Relaxed structures: Fm-3m Ni(111) on Fm-3m PbS(111)

6 cells of Ni(111) on 2 of PbS(111), with [1-21] along [10-1]; the film is strained by −1.1% and −1.1% in the plane and +1.2% along its normal. The learned potential PET-MAD placed the film on the substrate, for up to three pairs of terminations. DFT then relaxed up to 6 Å on each side of the interface, with the rest of the substrate held and the rest of the film rigid, and the same atoms of each slab alone.

The interface (Ni36Pb14S14), relaxed in r2SCAN+rVV10:
64
Lattice="4.2033 0 0 0 7.2804 0 0 0 50.4" pbc="T T F"
Pb 2.106 6.238 7.294
S 0.001 5.035 8.606
S 2.097 1.086 8.813
Pb 4.2 0.047 10.446
Pb 2.106 3.638 10.451
S 0.001 2.513 12.119
S 2.101 5.988 12.215
Pb 2.102 1.213 13.898
Pb 0 4.854 13.898
S 0 0 15.614
S 2.102 3.64 15.614
Pb 0 2.427 17.33
Pb 2.102 6.067 17.33
S 2.102 1.213 19.046
S 0 4.854 19.046
Pb 0 0 20.762
Pb 2.102 3.64 20.762
S 0 2.427 22.478
S 2.102 6.067 22.478
Pb 2.102 1.213 24.194
Pb 0 4.854 24.194
S 2.099 3.704 25.892
S 0.002 7.238 25.926
Pb 2.099 6.074 27.607
Pb 4.201 2.359 27.653
S 2.094 1.276 29.314
S 0.008 4.8 29.326
Pb 2.101 3.54 30.671
Ni 0.589 1.03 32.968
Ni 2.698 2.233 33.025
Ni 0.587 3.456 33.016
Ni 2.69 4.685 33.016
Ni 0.584 5.892 32.966
Ni 2.69 7.105 32.964
Ni 1.977 1.038 34.986
Ni 4.086 2.255 34.996
Ni 1.982 3.462 35.024
Ni 4.085 4.671 34.992
Ni 1.978 5.886 34.98
Ni 4.079 7.103 34.964
Ni 3.388 1.031 36.993
Ni 1.284 2.242 37.008
Ni 3.389 3.463 37.008
Ni 1.284 4.683 37.004
Ni 3.387 5.893 36.993
Ni 1.285 7.102 36.988
Ni 0.593 1.035 39.011
Ni 2.695 2.249 39.011
Ni 0.593 3.462 39.011
Ni 2.695 4.676 39.011
Ni 0.593 5.889 39.011
Ni 2.695 7.102 39.011
Ni 1.994 1.035 41.037
Ni 4.096 2.249 41.037
Ni 1.994 3.462 41.037
Ni 4.096 4.676 41.037
Ni 1.994 5.889 41.037
Ni 4.096 7.102 41.037
Ni 3.396 1.035 43.064
Ni 1.294 2.249 43.064
Ni 3.396 3.462 43.064
Ni 1.294 4.676 43.064
Ni 3.396 5.889 43.064
Ni 1.294 7.102 43.064

The strained slab of Fm-3m Ni(111) alone (Ni36), relaxed in r2SCAN+rVV10:
36
Lattice="4.2033 0 0 0 7.2804 0 0 0 24" pbc="T T F"
Ni 0.591 1.037 6.993
Ni 2.693 2.25 6.993
Ni 0.591 3.464 6.993
Ni 2.693 4.677 6.993
Ni 0.591 5.891 6.993
Ni 2.693 7.104 6.993
Ni 1.986 1.037 8.985
Ni 4.088 2.25 8.985
Ni 1.986 3.464 8.985
Ni 4.088 4.677 8.985
Ni 1.986 5.891 8.985
Ni 4.088 7.104 8.985
Ni 3.387 1.037 10.996
Ni 1.286 2.25 10.996
Ni 3.387 3.464 10.996
Ni 1.286 4.677 10.996
Ni 3.387 5.891 10.996
Ni 1.286 7.104 10.996
Ni 0.585 1.037 13.013
Ni 2.687 2.25 13.013
Ni 0.585 3.464 13.013
Ni 2.687 4.677 13.013
Ni 0.585 5.891 13.013
Ni 2.687 7.104 13.013
Ni 1.986 1.037 15.04
Ni 4.088 2.25 15.04
Ni 1.986 3.464 15.04
Ni 4.088 4.677 15.04
Ni 1.986 5.891 15.04
Ni 4.088 7.104 15.04
Ni 3.388 1.037 17.066
Ni 1.286 2.25 17.066
Ni 3.388 3.464 17.066
Ni 1.286 4.677 17.066
Ni 3.388 5.891 17.066
Ni 1.286 7.104 17.066
